Relaxed structures: R-3m NiBr2(0001) on P63mc BeO(11-20)

7 cells of NiBr2(0001) on 4 of BeO(11-20), with [1-540] along [1-100]; the film is strained by +4.6% and −3.4% in the plane and −0.7% along its normal. The learned potential PET-MAD placed the film on the substrate, for up to three pairs of terminations. DFT then relaxed up to 6 Å on each side of the interface, with the rest of the substrate held and the rest of the film rigid, and the same atoms of each slab alone.

The interface (96 Be, 42 Br, 21 Ni and 96 O atoms), relaxed in r2SCAN+rVV10:
255
Lattice="0 9.3139 0 -8.7324 -4.657 0 0 0 46.08" pbc="T T F"
O -8.159 -0.753 6.759
O -3.793 -0.753 6.759
O -5.976 0.756 6.758
O -1.61 0.756 6.758
O -8.159 3.904 6.759
O -3.793 3.904 6.759
O -5.976 5.413 6.758
O -1.61 5.413 6.758
Be -6.658 -0.605 6.939
Be -2.291 -0.605 6.939
Be -4.474 0.61 6.939
Be -0.107 0.61 6.939
Be -6.658 4.052 6.939
Be -2.291 4.052 6.939
Be -4.474 5.267 6.939
Be -0.107 5.266 6.939
Be -6.546 -3.087 8.022
Be -8.73 -1.568 8.022
Be -4.364 -1.567 8.022
Be -6.546 1.57 8.022
Be -2.18 1.57 8.022
Be -8.73 3.09 8.022
Be -4.364 3.09 8.022
Be -2.18 6.227 8.022
O -8.194 -3.106 8.054
O -6.012 -1.548 8.053
O -8.194 1.551 8.054
O -3.828 1.551 8.054
O -6.012 3.109 8.053
O -1.646 3.108 8.053
O -3.828 6.208 8.054
O -1.646 7.766 8.053
O -8.2 -0.78 9.412
Be -6.554 -0.771 9.428
O -3.833 -0.78 9.412
Be -2.188 -0.771 9.428
O -6.017 0.781 9.412
Be -4.371 0.772 9.427
O -1.651 0.781 9.412
Be -0.004 0.772 9.427
O -8.2 3.877 9.412
Be -6.554 3.886 9.428
O -3.833 3.877 9.412
Be -2.188 3.886 9.428
O -6.017 5.438 9.412
Be -4.371 5.429 9.427
O -1.651 5.438 9.412
Be -0.004 5.429 9.427
O -8.2 -3.105 10.749
Be -6.55 -3.105 10.749
O -6.017 -1.552 10.749
Be -4.366 -1.552 10.749
O -8.2 1.552 10.749
Be -6.55 1.552 10.749
O -3.833 1.552 10.749
Be -2.183 1.552 10.749
O -6.017 3.105 10.749
Be -4.366 3.105 10.749
O -1.65 3.105 10.749
Be 0 3.105 10.749
O -3.833 6.209 10.749
Be -2.183 6.209 10.749
O -1.65 7.762 10.749
Be 0 7.762 10.749
O -8.2 -0.776 12.094
Be -6.55 -0.776 12.094
O -3.833 -0.776 12.094
Be -2.183 -0.776 12.094
O -6.017 0.776 12.094
Be -4.366 0.776 12.094
O -1.65 0.776 12.094
Be 0 0.776 12.094
O -8.2 3.881 12.094
Be -6.55 3.881 12.094
O -3.833 3.881 12.094
Be -2.183 3.881 12.094
O -6.017 5.433 12.094
Be -4.366 5.433 12.094
O -1.65 5.433 12.094
Be 0 5.433 12.094
O -8.2 -3.105 13.438
Be -6.55 -3.105 13.438
O -6.017 -1.552 13.438
Be -4.366 -1.552 13.438
O -8.2 1.552 13.438
Be -6.55 1.552 13.438
O -3.833 1.552 13.438
Be -2.183 1.552 13.438
O -6.017 3.105 13.438
Be -4.366 3.105 13.438
O -1.65 3.105 13.438
Be 0 3.105 13.438
O -3.833 6.209 13.438
Be -2.183 6.209 13.438
O -1.65 7.762 13.438
Be 0 7.762 13.438
O -8.2 -0.776 14.782
Be -6.55 -0.776 14.782
O -3.833 -0.776 14.782
Be -2.183 -0.776 14.782
O -6.017 0.776 14.782
Be -4.366 0.776 14.782
O -1.65 0.776 14.782
Be 0 0.776 14.782
O -8.2 3.881 14.782
Be -6.55 3.881 14.782
O -3.833 3.881 14.782
Be -2.183 3.881 14.782
O -6.017 5.433 14.782
Be -4.366 5.433 14.782
O -1.65 5.433 14.782
Be 0 5.433 14.782
O -8.2 -3.105 16.127
Be -6.55 -3.105 16.127
O -6.017 -1.552 16.127
Be -4.366 -1.552 16.127
O -8.2 1.552 16.127
Be -6.55 1.552 16.127
O -3.833 1.552 16.127
Be -2.183 1.552 16.127
O -6.017 3.105 16.127
Be -4.366 3.105 16.127
O -1.65 3.105 16.127
Be 0 3.105 16.127
O -3.833 6.209 16.127
Be -2.183 6.209 16.127
O -1.65 7.762 16.127
Be 0 7.762 16.127
O -8.198 -0.775 17.468
Be -6.549 -0.776 17.472
O -3.832 -0.775 17.469
Be -2.183 -0.777 17.473
O -6.015 0.775 17.47
Be -4.366 0.776 17.472
O -1.649 0.775 17.469
Be 0 0.776 17.471
O -8.199 3.882 17.469
Be -6.55 3.88 17.472
O -3.832 3.882 17.468
Be -2.183 3.881 17.471
O -6.015 5.432 17.468
Be -4.366 5.434 17.472
O -1.649 5.432 17.468
Be 0 5.434 17.473
O -8.201 -3.11 18.809
Be -6.551 -3.102 18.794
Be -4.367 -1.555 18.798
O -6.017 -1.548 18.811
O -8.2 1.548 18.812
O -3.835 1.547 18.811
Be -6.551 1.555 18.799
Be -2.186 1.555 18.797
O -6.018 3.109 18.81
Be -4.369 3.102 18.795
O -1.651 3.109 18.809
Be -0.001 3.102 18.795
O -3.833 6.205 18.81
Be -2.184 6.212 18.797
O -1.651 7.766 18.811
Be -0.002 7.759 18.799
O -8.194 -0.778 20.173
Be -6.543 -0.761 20.208
O -3.83 -0.779 20.177
Be -2.18 -0.763 20.21
Be -8.727 0.763 20.209
O -6.014 0.779 20.178
Be -4.364 0.761 20.209
O -1.65 0.778 20.176
Be 0.001 0.759 20.204
O -8.2 3.878 20.175
Be -6.549 3.895 20.206
O -3.831 3.878 20.171
Be -2.179 3.897 20.203
O -6.014 5.434 20.17
Be -4.362 5.418 20.205
O -1.646 5.435 20.172
Be -6.66 -2.942 21.286
Be -4.47 -1.716 21.305
Be -6.657 1.713 21.31
Be -2.295 1.718 21.298
Be -4.48 2.945 21.291
Be -0.11 2.941 21.288
Be -2.289 6.368 21.297
Be -0.108 7.602 21.307
O -8.165 -3.082 21.459
O -5.976 -1.581 21.466
O -8.163 1.578 21.471
O -3.801 1.581 21.466
O -5.984 3.084 21.464
O -1.612 3.083 21.46
O -3.794 6.228 21.464
O -1.616 7.734 21.47
Br -3.589 -1.391 24.426
Br -6.069 1.242 24.425
Br -8.556 3.921 24.414
Br -4.826 4.585 24.419
Br -1.097 5.247 24.411
Br -7.334 -2.063 24.468
Br -2.318 1.905 24.466
Ni -5.244 -2.717 25.846
Ni -6.487 3.267 25.827
Ni -2.749 3.938 25.84
Ni -1.499 7.259 25.825
Ni -7.742 -0.054 25.853
Ni -3.996 0.602 25.855
Ni -0.251 1.268 25.862
Br -8.164 1.957 27.246
Br -3.171 5.948 27.248
Br -5.667 -0.709 27.267
Br -1.918 -0.059 27.263
Br -4.422 2.618 27.253
Br -0.682 3.289 27.266
Br -6.907 5.268 27.258
Br -7.698 -0.125 30.491
Br -3.956 0.54 30.491
Br -0.213 1.205 30.491
Br -6.45 3.201 30.491
Br -2.708 3.866 30.491
Br -5.203 6.527 30.491
Br -1.461 7.193 30.491
Ni -5.619 -0.791 31.9
Ni -1.876 -0.125 31.9
Ni -8.114 1.87 31.9
Ni -4.371 2.536 31.9
Ni -0.629 3.201 31.9
Ni -6.866 5.197 31.9
Ni -3.124 5.862 31.9
Br -7.282 -2.121 33.31
Br -3.54 -1.456 33.31
Br -6.035 1.205 33.31
Br -2.292 1.87 33.31
Br -8.53 3.866 33.31
Br -4.787 4.532 33.31
Br -1.045 5.197 33.31
Br -5.619 -0.791 36.521
Br -1.876 -0.125 36.521
Br -8.114 1.87 36.521
Br -4.371 2.536 36.521
Br -0.629 3.201 36.521
Br -6.866 5.197 36.521
Br -3.124 5.862 36.521
Ni -7.282 -2.121 37.93
Ni -3.54 -1.456 37.93
Ni -6.035 1.205 37.93
Ni -2.292 1.87 37.93
Ni -8.53 3.866 37.93
Ni -4.787 4.532 37.93
Ni -1.045 5.197 37.93
Br -7.698 -0.125 39.339
Br -3.956 0.54 39.339
Br -0.213 1.205 39.339
Br -6.45 3.201 39.339
Br -2.708 3.866 39.339
Br -5.203 6.527 39.339
Br -1.461 7.193 39.339

The strained slab of R-3m NiBr2(0001) alone (42 Br and 21 Ni atoms), relaxed in r2SCAN+rVV10:
63
Lattice="0 9.3139 0 -8.7324 -4.657 0 0 0 28" pbc="T T F"
Br -7.318 -2.064 6.556
Br -3.575 -1.399 6.555
Br -6.071 1.262 6.556
Br -2.328 1.927 6.555
Br -8.566 3.924 6.556
Br -4.823 4.588 6.556
Br -1.081 5.254 6.555
Ni -5.244 -2.72 7.967
Ni -7.739 -0.059 7.967
Ni -3.996 0.606 7.967
Ni -0.254 1.272 7.967
Ni -6.491 3.267 7.967
Ni -2.748 3.932 7.967
Ni -1.501 7.259 7.967
Br -5.666 -0.714 9.379
Br -1.923 -0.048 9.379
Br -8.16 1.947 9.379
Br -4.418 2.612 9.379
Br -0.675 3.278 9.379
Br -6.913 5.274 9.379
Br -3.17 5.939 9.378
Br -5.242 -2.723 12.591
Br -7.737 -0.061 12.591
Br -3.995 0.604 12.591
Br -0.252 1.269 12.591
Br -6.49 3.265 12.591
Br -2.747 3.93 12.591
Br -1.5 7.257 12.591
Ni -5.658 -0.727 14
Ni -1.916 -0.061 14
Ni -8.153 1.934 14
Ni -4.411 2.6 14
Ni -0.668 3.265 14
Ni -6.906 5.261 14
Ni -3.163 5.926 14
Br -7.321 -2.057 15.409
Br -3.579 -1.392 15.409
Br -6.074 1.269 15.409
Br -2.331 1.934 15.409
Br -8.569 3.93 15.409
Br -4.826 4.596 15.409
Br -1.084 5.261 15.409
Br -5.658 -0.727 18.62
Br -1.916 -0.061 18.62
Br -8.153 1.934 18.62
Br -4.411 2.6 18.62
Br -0.668 3.265 18.62
Br -6.906 5.261 18.62
Br -3.163 5.926 18.62
Ni -7.321 -2.057 20.029
Ni -3.579 -1.392 20.029
Ni -6.074 1.269 20.029
Ni -2.331 1.934 20.029
Ni -8.569 3.93 20.029
Ni -4.826 4.596 20.029
Ni -1.084 5.261 20.029
Br -5.242 -2.723 21.438
Br -7.737 -0.061 21.438
Br -3.995 0.604 21.438
Br -0.252 1.269 21.438
Br -6.49 3.265 21.438
Br -2.747 3.93 21.438
Br -1.5 7.257 21.438
